Relaxed point defects in Cs2GeSe2Te (C2/m)

Each is one defect in a periodic cell, named by the atoms that it adds and removes. Nearby atoms may have rearranged, and its site needn't be the most stable one. Unless it was free, the lattice is the bulk crystal's, which may come from another functional.

One Se vacancy (Cs16Ge8Se15Te8, charge +2), relaxed in r2SCAN+rVV10:
47
Lattice="-5.3415 -7.5927 8.7808 5.3415 -7.5927 -8.7808 14.0268 0 0.0812" pbc="T T T"
Ge 6.458 -7.583 -7.751
Cs 15.619 -7.594 -7.069
Se 8.427 -7.566 -6.735
Cs 11.722 -7.597 -5.406
Se 7.541 -11.31 -3.562
Se 7.551 -3.886 -3.566
Se 14.73 -7.581 -3.51
Cs 14.787 -11.349 -3.277
Cs 14.789 -3.813 -3.273
Cs 7.846 -7.598 -3.201
Se 3.979 -11.372 -1.905
Se 11.093 -7.6 -1.947
Se 3.986 -3.829 -1.917
Ge 6.27 -11.365 -1.632
Cs 10.524 -11.337 -1.601
Ge 13.375 -7.592 -1.643
Cs 10.529 -3.868 -1.598
Ge 6.276 -3.835 -1.639
Cs 3.578 -7.591 -1.412
Te 6.997 -13.332 0.028
Te 0.038 -9.537 -0.028
Te 0.032 -5.641 -0.034
Te 6.997 -1.86 0.011
Te -0.049 -13.151 0.106
Te 6.98 -9.433 0.066
Te 6.992 -5.759 0.072
Te -0.041 -2.033 0.141
Cs 10.374 -7.601 1.581
Cs 3.47 -3.874 1.65
Ge 7.72 -11.396 1.723
Cs 3.468 -11.283 1.658
Ge 0.692 -7.587 1.686
Ge 7.721 -3.788 1.719
Se 10.015 -11.418 1.982
Se 2.961 -7.575 2.047
Se 10.016 -3.767 1.981
Cs -0.829 -11.163 3.38
Cs 6.27 -7.592 3.428
Cs -0.838 -4.047 3.393
Se 6.43 -11.397 3.633
Se -0.664 -7.604 3.556
Se 6.43 -3.785 3.63
Cs 2.406 -7.59 5.489
Se 9.313 -7.595 5.48
Se 5.602 -7.609 6.997
Cs -1.477 -7.593 7.077
Ge 7.852 -7.598 7.216

One Se vacancy (Cs16Ge8Se15Te8, charge +1, atomic moments summing to 0.6 μB), relaxed in r2SCAN+rVV10:
47
Lattice="-5.3415 -7.5927 8.7808 5.3415 -7.5927 -8.7808 14.0268 0 0.0812" pbc="T T T"
Ge 6.091 -7.587 -7.208
Cs 15.736 -7.588 -7.14
Se 8.336 -7.585 -6.732
Cs 11.67 -7.595 -5.422
Se 7.586 -11.315 -3.563
Se 7.594 -3.87 -3.562
Se 14.732 -7.589 -3.529
Cs 14.781 -11.381 -3.285
Cs 14.784 -3.792 -3.285
Cs 7.87 -7.593 -3.214
Se 3.999 -11.346 -1.941
Se 11.122 -7.597 -1.923
Se 4.004 -3.858 -1.946
Ge 6.288 -11.359 -1.654
Ge 6.293 -3.838 -1.655
Cs 10.594 -11.393 -1.586
Ge 13.409 -7.594 -1.637
Cs 10.597 -3.804 -1.581
Cs 3.566 -7.596 -1.395
Te 6.985 -13.325 0.02
Te 0.072 -9.534 -0.016
Te 0.066 -5.647 -0.024
Te 6.978 -1.861 0.004
Te 13.995 -13.195 0.082
Te 6.998 -9.435 0.054
Te 7.007 -5.754 0.068
Te 14.002 -1.989 0.096
Cs 3.434 -11.364 1.629
Cs 10.387 -7.593 1.613
Cs 3.434 -3.814 1.624
Ge 7.715 -11.398 1.719
Ge 0.713 -7.589 1.7
Ge 7.713 -3.779 1.718
Se 10.009 -11.42 1.975
Se 10.008 -3.755 1.977
Se 2.985 -7.588 2.071
Cs -0.793 -11.196 3.331
Cs -0.8 -4.005 3.336
Cs 6.282 -7.596 3.416
Se 6.409 -11.405 3.618
Se -0.649 -7.599 3.571
Se 6.407 -3.781 3.616
Se 9.312 -7.59 5.357
Cs 2.401 -7.587 5.519
Se 5.659 -7.6 6.912
Ge 7.939 -7.597 7.206
Cs -1.706 -7.595 7.252

One Te vacancy (Cs16Ge8Se16Te7, charge +2), loosely relaxed in r2SCAN+rVV10:
47
Lattice="-5.3415 -7.5927 8.7808 5.3415 -7.5927 -8.7808 14.0268 0 0.0812" pbc="T T T"
Cs 15.533 -7.676 -7.046
Se 8.276 -7.367 -6.95
Ge 6.108 -7.857 -6.892
Cs 11.609 -7.574 -5.414
Se 4.62 -7.492 -5.281
Se 7.55 -11.331 -3.566
Se 14.68 -7.606 -3.49
Se 7.631 -3.783 -3.546
Cs 7.78 -7.539 -3.268
Cs 14.87 -3.943 -3.301
Cs 14.753 -11.287 -3.229
Se 4.034 -3.828 -1.952
Se 3.979 -11.423 -1.891
Se 11.068 -7.573 -1.942
Ge 6.273 -11.38 -1.64
Cs 10.52 -11.219 -1.589
Ge 13.346 -7.613 -1.61
Ge 6.319 -3.803 -1.65
Cs 3.608 -7.613 -1.496
Cs 10.559 -3.899 -1.52
Te 7.016 -13.326 0.046
Te 7.01 -9.431 0.037
Te 7.016 -5.75 0.047
Te 0.007 -1.916 0.01
Te 7.015 -1.847 0.036
Te 14.024 -9.584 0.081
Te 14.021 -5.65 0.072
Cs 10.41 -7.62 1.574
Cs 3.465 -3.89 1.604
Ge 7.755 -11.375 1.722
Cs 3.51 -11.204 1.668
Ge 0.667 -7.604 1.687
Ge 7.709 -3.799 1.733
Se 10.049 -11.42 1.971
Se 2.945 -7.561 2.02
Se 9.994 -3.825 2.037
Cs -0.724 -11.288 3.31
Cs 6.238 -7.538 3.355
Cs -0.84 -3.947 3.381
Se 6.477 -11.333 3.648
Se -0.666 -7.604 3.568
Se 6.395 -3.784 3.63
Se 9.405 -7.5 5.372
Cs 2.412 -7.565 5.491
Ge 7.917 -7.876 6.978
Se 5.745 -7.402 7.039
Cs -1.505 -7.674 7.137

One Te vacancy (Cs16Ge8Se16Te7, charge -2), relaxed in r2SCAN+rVV10:
47
Lattice="-5.3415 -7.5927 8.7808 5.3415 -7.5927 -8.7808 14.0268 0 0.0812" pbc="T T T"
Cs 15.955 -7.64 -7.195
Ge 5.977 -7.083 -7.097
Se 8.363 -7.546 -6.697
Cs 11.591 -7.599 -5.407
Se 4.735 -7.633 -5.023
Se 7.6 -11.432 -3.537
Se 14.621 -7.695 -3.481
Se 7.706 -3.807 -3.5
Cs 7.76 -7.622 -3.317
Cs 14.724 -11.593 -3.215
Cs 14.786 -3.587 -3.188
Se 4.062 -3.816 -1.956
Se 3.998 -11.452 -1.935
Se 11.024 -7.648 -1.862
Cs 10.619 -11.49 -1.567
Ge 6.285 -11.433 -1.64
Ge 13.312 -7.698 -1.589
Cs 3.573 -7.604 -1.624
Ge 6.349 -3.82 -1.638
Cs 10.768 -3.56 -1.509
Te 7.016 -13.368 0.047
Te 7.008 -9.474 0.033
Te 0.009 -5.753 0.013
Te 7.001 -1.848 0.036
Te 14.015 -9.695 0.073
Te 7.013 -5.777 0.052
Te 14.024 -1.639 0.079
Cs 3.408 -11.509 1.643
Cs 3.266 -3.574 1.589
Ge 7.741 -11.419 1.719
Ge 0.708 -7.719 1.678
Cs 10.452 -7.584 1.707
Ge 7.673 -3.806 1.725
Se 2.997 -7.696 1.947
Se 10.029 -11.428 2.009
Se 9.96 -3.787 2.037
Cs -0.695 -11.602 3.3
Cs -0.756 -3.59 3.264
Cs 6.264 -7.629 3.4
Se 6.429 -11.428 3.617
Se -0.6 -7.726 3.571
Se 6.32 -3.803 3.591
Se 9.29 -7.623 5.105
Cs 2.43 -7.604 5.493
Se 5.657 -7.533 6.775
Ge 8.045 -7.083 7.181
Cs -1.928 -7.661 7.274

One Te vacancy (Cs16Ge8Se16Te7, charge +1, atomic moments summing to 0.6 μB), loosely relaxed in r2SCAN+rVV10:
47
Lattice="-5.3415 -7.5927 8.7808 5.3415 -7.5927 -8.7808 14.0268 0 0.0812" pbc="T T T"
Cs 15.657 -7.671 -7.144
Se 8.281 -7.32 -6.864
Ge 6.123 -7.926 -6.826
Cs 11.632 -7.593 -5.414
Se 4.663 -7.542 -5.167
Se 7.531 -11.328 -3.566
Se 14.684 -7.611 -3.509
Se 7.653 -3.786 -3.532
Cs 14.824 -3.825 -3.274
Cs 14.732 -11.385 -3.247
Cs 7.811 -7.535 -3.225
Se 4.037 -3.844 -1.973
Se 3.964 -11.419 -1.897
Se 11.078 -7.591 -1.924
Ge 6.257 -11.383 -1.638
Cs 10.52 -11.313 -1.599
Ge 13.362 -7.627 -1.621
Ge 6.321 -3.812 -1.65
Cs 3.595 -7.619 -1.506
Cs 10.628 -3.795 -1.535
Te 6.986 -13.34 0.037
Te 0.027 -9.606 -0.011
Te 6.998 -9.438 0.041
Te 6.982 -1.844 0.029
Te 6.987 -5.759 0.058
Te 14.03 -5.664 0.055
Te 0.003 -1.831 0.07
Cs 10.408 -7.608 1.604
Cs 3.42 -3.857 1.584
Ge 7.741 -11.4 1.712
Cs 3.498 -11.198 1.67
Ge 0.691 -7.617 1.673
Ge 7.675 -3.794 1.726
Se 10.035 -11.431 1.972
Se 2.969 -7.548 2.007
Se 9.962 -3.804 2.017
Cs -0.708 -11.346 3.302
Cs 6.27 -7.593 3.381
Cs -0.863 -3.952 3.362
Se 6.456 -11.398 3.629
Se -0.633 -7.634 3.559
Se 6.36 -3.786 3.62
Se 9.367 -7.633 5.246
Cs 2.422 -7.556 5.501
Se 5.736 -7.514 6.907
Cs -1.655 -7.682 7.145
Ge 8.034 -7.361 7.115

One Cs vacancy (Cs15Ge8Se16Te8, charge -1), relaxed in r2SCAN+rVV10:
47
Lattice="-5.3415 -7.5927 8.7808 5.3415 -7.5927 -8.7808 14.0268 0 0.0812" pbc="T T T"
Ge 6.035 -7.59 -7.133
Cs 15.559 -7.593 -7.058
Se 8.319 -7.585 -6.897
Se 4.715 -7.594 -5.236
Se 7.628 -11.453 -3.536
Se 14.709 -7.594 -3.461
Se 7.627 -3.734 -3.538
Cs 7.974 -7.589 -3.435
Cs 14.778 -11.335 -3.272
Cs 14.773 -3.851 -3.27
Se 4.024 -3.81 -1.953
Se 4.023 -11.382 -1.948
Se 11.101 -7.608 -1.872
Ge 6.315 -11.422 -1.633
Cs 10.633 -11.355 -1.564
Ge 13.371 -7.602 -1.6
Ge 6.315 -3.77 -1.633
Cs 10.634 -3.85 -1.566
Cs 3.678 -7.594 -1.542
Te 13.986 -13.232 0.035
Te 0.054 -9.557 0.045
Te 7.063 -9.419 -0.04
Te 7.066 -5.764 -0.027
Te 0.038 -5.635 0.032
Te 6.894 -13.332 0.137
Te 13.992 -1.959 0.053
Te 6.891 -1.852 0.126
Cs 3.453 -11.456 1.626
Cs 3.455 -3.715 1.626
Ge 7.691 -11.339 1.732
Ge 0.716 -7.589 1.704
Cs 10.427 -7.594 1.674
Ge 7.694 -3.836 1.733
Se 9.989 -11.382 1.989
Se 3.001 -7.584 2.02
Se 9.992 -3.796 1.988
Cs -0.765 -11.411 3.322
Cs 6.246 -7.59 3.337
Cs -0.762 -3.784 3.325
Se 6.406 -11.219 3.629
Se -0.616 -7.597 3.596
Se 6.41 -3.957 3.63
Se 9.277 -7.601 5.267
Cs 2.417 -7.591 5.543
Se 5.658 -7.604 6.89
Cs -1.755 -7.591 7.157
Ge 7.949 -7.602 7.157

One Ge vacancy (Cs16Ge7Se16Te8, charge -4), loosely relaxed in r2SCAN+rVV10:
47
Lattice="-5.3415 -7.5927 8.7808 5.3415 -7.5927 -8.7808 14.0268 0 0.0812" pbc="T T T"
Cs 15.92 -7.594 -7.44
Se 8.657 -7.583 -6.496
Cs 11.872 -7.591 -5.377
Se 3.714 -7.61 -4.65
Se 7.594 -11.421 -3.573
Se 7.587 -3.765 -3.564
Cs 7.413 -7.594 -3.467
Se 15.347 -7.609 -3.485
Cs 14.927 -11.291 -3.335
Cs 14.919 -3.898 -3.339
Se 11.053 -7.572 -1.935
Se 4.048 -11.414 -1.84
Se 4.036 -3.773 -1.842
Cs 10.659 -11.332 -1.664
Ge 13.444 -7.606 -1.708
Cs 10.661 -3.83 -1.669
Ge 6.333 -11.41 -1.643
Ge 6.321 -3.777 -1.639
Cs 3.694 -7.566 -1.154
Te 13.807 -13.067 -0.237
Te 13.821 -2.109 -0.226
Te 7.071 -13.341 0.037
Te 7.135 -9.415 -0.048
Te 7.128 -5.762 -0.031
Te 7.047 -1.837 0.03
Te 0.025 -9.637 0.191
Te 0.074 -5.587 0.165
Cs 10.59 -7.587 1.609
Cs 3.251 -11.682 1.691
Ge 7.768 -11.358 1.672
Ge 7.757 -3.811 1.674
Cs 3.261 -3.467 1.692
Ge 0.675 -7.611 1.783
Se 10.058 -11.357 1.909
Se 10.046 -3.795 1.905
Se 2.976 -7.663 2.247
Cs -0.8 -11.783 3.32
Cs 6.315 -7.597 3.263
Cs -0.799 -3.463 3.307
Se 6.449 -11.354 3.559
Se 6.447 -3.83 3.567
Se -0.672 -7.569 3.691
Se 9.286 -7.59 5.144
Cs 2.289 -7.586 5.57
Se 5.601 -7.585 6.595
Ge 7.931 -7.595 7.102
Cs -2.149 -7.582 7.594

One Ge vacancy (Cs16Ge7Se16Te8, charge -2), relaxed in r2SCAN+rVV10:
47
Lattice="-5.3415 -7.5927 8.7808 5.3415 -7.5927 -8.7808 14.0268 0 0.0812" pbc="T T T"
Cs 16.389 -7.582 -7.153
Se 7.725 -7.615 -6.344
Cs 11.415 -7.596 -5.385
Se 5.523 -7.593 -5.341
Se 7.633 -11.384 -3.494
Se 14.668 -7.599 -3.545
Se 7.638 -3.787 -3.487
Cs 14.843 -11.417 -3.384
Cs 14.842 -3.761 -3.373
Cs 7.938 -7.566 -3.001
Se 3.996 -11.372 -1.956
Se 3.997 -3.856 -1.956
Se 11.148 -7.598 -1.838
Ge 6.274 -11.39 -1.638
Cs 10.68 -11.438 -1.597
Cs 3.646 -7.607 -1.566
Ge 13.442 -7.604 -1.577
Ge 6.274 -3.804 -1.633
Cs 10.692 -3.735 -1.596
Te 13.878 -13.03 -0.246
Te 13.885 -2.143 -0.248
Te 0.083 -9.592 0.016
Te 0.087 -5.611 0.002
Te 6.863 -1.814 0.039
Te 6.887 -13.365 0.056
Te 6.961 -9.454 0.086
Te 6.966 -5.724 0.111
Cs 3.274 -11.527 1.623
Cs 3.276 -3.687 1.621
Ge 7.682 -11.437 1.713
Ge 0.737 -7.598 1.696
Cs 10.458 -7.58 1.719
Ge 7.675 -3.726 1.717
Se 9.979 -11.452 1.912
Se 9.974 -3.689 1.903
Se 3.041 -7.606 2.021
Cs -0.662 -11.609 3.265
Cs -0.667 -3.576 3.257
Cs 6.264 -7.599 3.407
Se 6.37 -11.436 3.61
Se -0.599 -7.601 3.588
Se 6.368 -3.739 3.616
Se 9.273 -7.593 5.188
Cs 2.379 -7.579 5.523
Se 5.625 -7.592 6.805
Ge 7.971 -7.59 7.181
Cs -2.205 -7.599 7.632

One Ge vacancy (Cs16Ge7Se16Te8, charge -3, atomic moments summing to 0.6 μB), loosely relaxed in r2SCAN+rVV10:
47
Lattice="-5.3415 -7.5927 8.7808 5.3415 -7.5927 -8.7808 14.0268 0 0.0812" pbc="T T T"
Cs 15.892 -7.596 -7.524
Se 8.629 -7.572 -6.457
Cs 11.85 -7.586 -5.446
Se 3.484 -7.616 -4.557
Se 7.581 -11.394 -3.581
Se 15.146 -7.6 -3.636
Se 7.571 -3.786 -3.569
Cs 14.919 -11.386 -3.359
Cs 7.363 -7.59 -3.434
Cs 14.908 -3.793 -3.358
Se 11.249 -7.576 -1.984
Se 4.035 -11.398 -1.851
Se 4.019 -3.803 -1.846
Ge 6.321 -11.395 -1.653
Cs 10.67 -11.381 -1.69
Cs 10.67 -3.787 -1.702
Ge 6.306 -3.791 -1.646
Ge 13.566 -7.609 -1.54
Cs 3.583 -7.575 -1.102
Te 13.822 -13.084 -0.195
Te 13.828 -2.088 -0.174
Te 7.066 -13.327 0.024
Te 7.101 -9.411 -0.048
Te 7.096 -5.766 -0.029
Te 7.033 -1.846 0.021
Te 0.12 -9.654 0.169
Te 0.142 -5.582 0.165
Cs 10.557 -7.581 1.582
Cs 3.305 -11.677 1.706
Ge 7.772 -11.352 1.661
Ge 7.759 -3.812 1.664
Cs 3.31 -3.47 1.703
Ge 0.726 -7.621 1.813
Se 10.062 -11.342 1.883
Se 10.049 -3.802 1.875
Se 3.014 -7.658 2.294
Cs -0.819 -11.709 3.331
Cs 6.356 -7.594 3.258
Cs -0.817 -3.535 3.319
Se 6.463 -11.353 3.554
Se 6.461 -3.825 3.563
Se -0.679 -7.598 3.67
Se 9.322 -7.59 5.177
Cs 2.288 -7.584 5.594
Se 5.636 -7.578 6.577
Ge 7.956 -7.597 7.117
Cs -2.104 -7.584 7.611

One Ge vacancy (Cs16Ge7Se16Te8, charge -1, atomic moments summing to 0.6 μB), relaxed in r2SCAN+rVV10:
47
Lattice="-5.3415 -7.5927 8.7808 5.3415 -7.5927 -8.7808 14.0268 0 0.0812" pbc="T T T"
Cs 16.239 -7.583 -7.199
Se 7.604 -7.607 -6.465
Se 5.536 -7.578 -5.471
Cs 11.585 -7.594 -5.36
Se 7.629 -11.35 -3.505
Se 14.712 -7.599 -3.52
Se 7.635 -3.828 -3.496
Cs 14.814 -11.423 -3.376
Cs 14.815 -3.757 -3.37
Cs 7.965 -7.577 -3.018
Se 3.989 -11.341 -1.973
Se 3.988 -3.882 -1.974
Se 11.161 -7.593 -1.839
Ge 6.269 -11.371 -1.644
Cs 10.696 -11.444 -1.602
Ge 13.454 -7.603 -1.575
Ge 6.266 -3.826 -1.64
Cs 10.703 -3.723 -1.606
Cs 3.596 -7.606 -1.473
Te 13.923 -13.049 -0.167
Te 13.923 -2.132 -0.152
Te 6.863 -13.355 0.043
Te 0.099 -9.591 0.02
Te 0.101 -5.614 0.005
Te 6.844 -1.825 0.027
Te 6.939 -9.453 0.099
Te 6.945 -5.728 0.122
Cs 3.333 -11.37 1.602
Cs 3.333 -3.845 1.598
Ge 7.676 -11.44 1.714
Ge 0.735 -7.598 1.707
Cs 10.423 -7.58 1.722
Ge 7.668 -3.724 1.717
Se 9.973 -11.458 1.911
Se 9.966 -3.69 1.904
Se 3.035 -7.61 2.065
Cs -0.721 -11.412 3.281
Cs -0.726 -3.768 3.268
Cs 6.275 -7.598 3.438
Se 6.361 -11.444 3.609
Se -0.607 -7.596 3.6
Se 6.354 -3.735 3.613
Se 9.276 -7.587 5.229
Cs 2.405 -7.583 5.541
Se 5.66 -7.581 6.836
Ge 7.998 -7.597 7.232
Cs -2.12 -7.603 7.473

One interstitial Se atom (Cs16Ge8Se17Te8, charge -2), loosely relaxed in r2SCAN+rVV10:
49
Lattice="-5.3415 -7.5927 8.7808 5.3415 -7.5927 -8.7808 14.0268 0 0.0812" pbc="T T T"
Ge 5.904 -7.746 -7.068
Cs 15.666 -7.651 -7.149
Se 8.174 -8.089 -6.828
Se 7.88 -5.595 -5.371
Cs 11.253 -7.305 -5.259
Se 4.538 -7.819 -5.208
Se 7.708 -3.647 -3.821
Se 7.686 -11.561 -3.533
Se 14.521 -7.538 -3.526
Cs 14.792 -11.327 -3.322
Cs 7.588 -8.001 -3.185
Cs 14.78 -3.716 -3.243
Se 4.076 -11.333 -2.067
Se 4.007 -3.806 -2.098
Se 10.965 -7.652 -1.766
Ge 6.355 -3.634 -1.672
Ge 6.356 -11.464 -1.63
Ge 13.265 -7.615 -1.597
Cs 3.597 -7.426 -1.638
Cs 10.659 -11.376 -1.52
Cs 10.454 -3.831 -1.547
Te 0.185 -13.303 0.05
Te 0.081 -9.554 -0.024
Te 7.044 -5.771 0.015
Te 13.779 -2.014 0.023
Te 6.951 -13.426 0.089
Te 7.061 -9.452 0.054
Te 13.969 -5.645 0.051
Te 7.008 -1.476 0.347
Cs 3.665 -10.796 1.352
Cs 3.609 -3.888 1.452
Ge 0.671 -7.566 1.667
Cs 10.286 -7.557 1.743
Ge 7.669 -3.707 1.652
Ge 7.721 -11.4 1.755
Se 10.022 -11.424 2.039
Se 2.953 -7.378 1.98
Se 9.998 -3.816 2.018
Cs -0.699 -11.529 3.283
Cs -0.708 -3.901 3.277
Cs 6.275 -7.473 3.364
Se -0.655 -7.666 3.549
Se 6.416 -3.785 3.643
Se 6.423 -11.199 3.661
Se 9.311 -7.541 5.314
Cs 2.423 -7.664 5.502
Se 5.675 -7.444 6.862
Ge 7.962 -7.551 7.198
Cs -1.714 -7.602 7.257

One interstitial Te atom (Cs16Ge8Se16Te9, charge -2), loosely relaxed in r2SCAN+rVV10:
49
Lattice="-5.3415 -7.5927 8.7808 5.3415 -7.5927 -8.7808 14.0268 0 0.0812" pbc="T T T"
Cs 15.92 -7.754 -7.253
Ge 6.123 -7.536 -7.128
Se 8.434 -7.482 -6.848
Cs 11.666 -7.557 -5.466
Se 4.937 -8.04 -5.178
Cs 3.385 -5.151 -4.547
Se 14.707 -7.391 -3.694
Se 7.109 -3.846 -3.669
Se 7.788 -11.418 -3.553
Cs 14.905 -11.343 -3.306
Cs 7.865 -7.524 -3.338
Cs 14.508 -3.424 -3.234
Se 4.136 -11.461 -2.156
Se 11.103 -7.437 -2.029
Ge 6.401 -11.412 -1.723
Ge 13.434 -7.5 -1.708
Cs 10.375 -3.823 -1.657
Cs 10.752 -11.4 -1.543
Cs 3.536 -7.7 -1.472
Se 3.876 -3.773 -1.481
Ge 6.196 -3.823 -1.508
Te 0.055 -9.53 -0.086
Te 6.991 -9.41 -0.064
Te 0.176 -5.526 -0.123
Te 7.098 -13.338 -0.005
Te 0.109 -1.876 -0.013
Te 7.128 -1.774 0.091
Te -0.077 -13.035 0.171
Te 7.116 -5.854 0.151
Cs 3.761 -11.445 1.283
Cs 10.561 -7.577 1.561
Ge 0.731 -7.53 1.595
Ge 7.704 -11.337 1.671
Ge 7.812 -3.797 1.676
Cs 3.42 -3.739 1.88
Se 9.978 -11.241 1.967
Se 3.036 -7.557 1.988
Se 10.119 -3.823 1.962
Te 0.457 -11.06 2.488
Cs -0.619 -3.904 3.164
Cs 6.277 -7.553 3.365
Se -0.574 -7.417 3.514
Se 6.358 -11.349 3.55
Se 6.541 -3.744 3.624
Se 9.324 -7.451 5.194
Cs 2.388 -7.719 5.43
Se 5.71 -7.718 6.784
Cs -1.735 -7.673 7.128
Ge 8.029 -7.435 7.178

One interstitial Cs atom (Cs17Ge8Se16Te8, charge +1), relaxed in r2SCAN+rVV10:
49
Lattice="-5.3415 -7.5927 8.7808 5.3415 -7.5927 -8.7808 14.0268 0 0.0812" pbc="T T T"
Cs 15.837 -7.565 -7.196
Ge 6.075 -7.715 -7.117
Se 8.371 -7.83 -6.795
Cs 12.024 -8.288 -5.481
Se 4.715 -7.695 -5.252
Cs 9.792 -5.767 -4.426
Se 7.528 -3.51 -3.678
Se 7.658 -11.721 -3.464
Se 14.793 -7.675 -3.517
Cs 14.804 -11.525 -3.265
Cs 7.523 -8.293 -3.325
Cs 14.92 -3.841 -3.293
Se 4.049 -11.476 -2.008
Se 11.113 -7.886 -2.039
Se 4.045 -3.922 -1.963
Ge 13.402 -7.727 -1.676
Ge 6.323 -3.84 -1.739
Ge 6.309 -11.582 -1.592
Cs 10.727 -11.53 -1.577
Cs 3.671 -7.615 -1.588
Cs 10.655 -3.529 -1.409
Te 7.237 -5.846 -0.242
Te 0.139 -13.329 -0.003
Te 0.052 -9.629 -0.02
Te 7.005 -9.547 0.004
Te 13.936 -5.733 -0.015
Te 7.058 -1.958 -0.038
Te 14.048 -2.034 0.032
Te 6.89 -13.433 0.261
Cs 3.468 -11.093 1.424
Cs 10.47 -7.661 1.535
Cs 3.353 -3.895 1.548
Ge 0.679 -7.632 1.647
Ge 7.765 -3.972 1.589
Ge 7.794 -11.399 1.721
Se 10.076 -11.451 1.934
Se 2.963 -7.51 1.953
Se 10.016 -3.802 2.03
Cs -0.79 -11.472 3.282
Cs 6.294 -7.584 3.266
Cs -0.733 -3.95 3.279
Se -0.636 -7.673 3.533
Se 6.409 -4.111 3.458
Se 6.62 -11.028 3.67
Se 9.384 -7.655 5.237
Cs 2.45 -7.616 5.496
Se 5.782 -7.57 6.814
Ge 8.07 -7.643 7.122
Cs -1.701 -7.675 7.204

One interstitial Ge atom (Cs16Ge9Se16Te8, charge +4), loosely relaxed in r2SCAN+rVV10:
49
Lattice="-5.3415 -7.5927 8.7808 5.3415 -7.5927 -8.7808 14.0268 0 0.0812" pbc="T T T"
Ge 6.157 -7.318 -7.347
Cs 16.026 -7.674 -6.946
Se 8.696 -7.245 -6.918
Se 5.209 -7.463 -5.289
Cs 11.835 -8.084 -5.237
Se 7.49 -3.91 -3.587
Se 14.753 -7.416 -3.506
Cs 14.443 -3.738 -3.403
Cs 14.982 -11.284 -3.265
Cs 8.011 -7.564 -3.268
Se 7.536 -11.493 -3.206
Se 11.095 -7.365 -1.957
Se 3.823 -3.961 -2
Ge 6.087 -3.922 -1.804
Ge 13.372 -7.362 -1.651
Cs 10.847 -11.232 -1.606
Cs 3.597 -7.546 -1.551
Cs 10.509 -3.714 -1.481
Ge 6.563 -11.301 -1.189
Se 4.238 -12.001 -0.919
Te 0.141 -12.987 -0.136
Te 7.225 -14.29 -0.002
Te 14.002 -9.298 0.032
Te 13.965 -5.384 0.022
Te 6.951 -2.062 0.045
Te 0.236 -1.779 -0.037
Te 6.932 -8.989 0.09
Te 6.898 -5.686 0.072
Ge 4.939 -13.374 0.925
Ge 7.596 -11.452 1.146
Cs 10.422 -7.547 1.583
Ge 0.638 -7.304 1.629
Cs 3.469 -3.606 1.587
Se 9.739 -11.477 1.854
Se 2.921 -7.094 1.911
Ge 7.788 -3.931 1.911
Cs 2.677 -10.55 1.953
Se 10.052 -3.804 2.03
Se 5.823 -12.006 2.711
Cs -0.998 -11.336 3.286
Cs -0.703 -3.776 3.386
Cs 6.061 -7.58 3.499
Se -0.65 -7.477 3.528
Se 6.477 -4.019 3.767
Se 9.184 -7.483 5.173
Cs 2.428 -7.72 5.313
Cs -1.817 -7.974 6.845
Se 5.685 -7.517 7.033
Ge 7.978 -7.459 7.119

One interstitial Ge atom (Cs16Ge9Se16Te8, charge +2), loosely relaxed in r2SCAN+rVV10:
49
Lattice="-5.3415 -7.5927 8.7808 5.3415 -7.5927 -8.7808 14.0268 0 0.0812" pbc="T T T"
Cs 15.664 -7.509 -7.251
Ge 5.855 -7.787 -7.11
Se 8.129 -7.877 -6.799
Se 4.525 -7.748 -5.232
Cs 10.323 -6.016 -5.065
Ge 12.484 -8.785 -4.914
Se 14.704 -8.24 -3.724
Se 7.706 -3.879 -3.541
Se 7.71 -11.625 -3.406
Cs 7.514 -7.935 -3.322
Cs 14.972 -3.683 -3.271
Cs 15.051 -11.799 -3.193
Se 11.275 -8.432 -2.696
Se 4.119 -11.289 -1.942
Se 4.13 -3.741 -1.931
Ge 13.416 -8.017 -1.763
Cs 3.603 -7.475 -1.706
Ge 6.409 -3.751 -1.627
Ge 6.379 -11.433 -1.53
Cs 10.593 -3.591 -1.481
Cs 10.617 -11.737 -1.386
Te 13.697 -5.87 -0.342
Te 7.052 -9.368 0.042
Te 13.884 -2.127 0.034
Te 13.978 -13.412 0.074
Te 14.011 -9.757 0.063
Te 7.152 -5.696 0.072
Te 6.998 -1.769 0.105
Te 6.888 -13.27 0.345
Cs 3.509 -10.834 1.513
Ge 0.55 -7.605 1.52
Cs 10.329 -7.657 1.569
Cs 3.595 -3.733 1.632
Ge 7.916 -3.72 1.628
Ge 7.777 -11.203 1.819
Se 2.813 -7.297 1.787
Se 10.06 -11.354 2.047
Se 10.158 -3.703 2.047
Cs -0.692 -11.547 3.339
Cs 6.147 -7.283 3.346
Cs -0.587 -3.907 3.319
Se -0.739 -7.65 3.409
Se 6.599 -10.71 3.745
Se 6.701 -3.637 3.716
Se 9.266 -7.709 5.254
Cs 2.306 -7.688 5.421
Se 5.635 -7.662 6.785
Ge 7.918 -7.732 7.125
Cs -1.795 -7.53 7.281
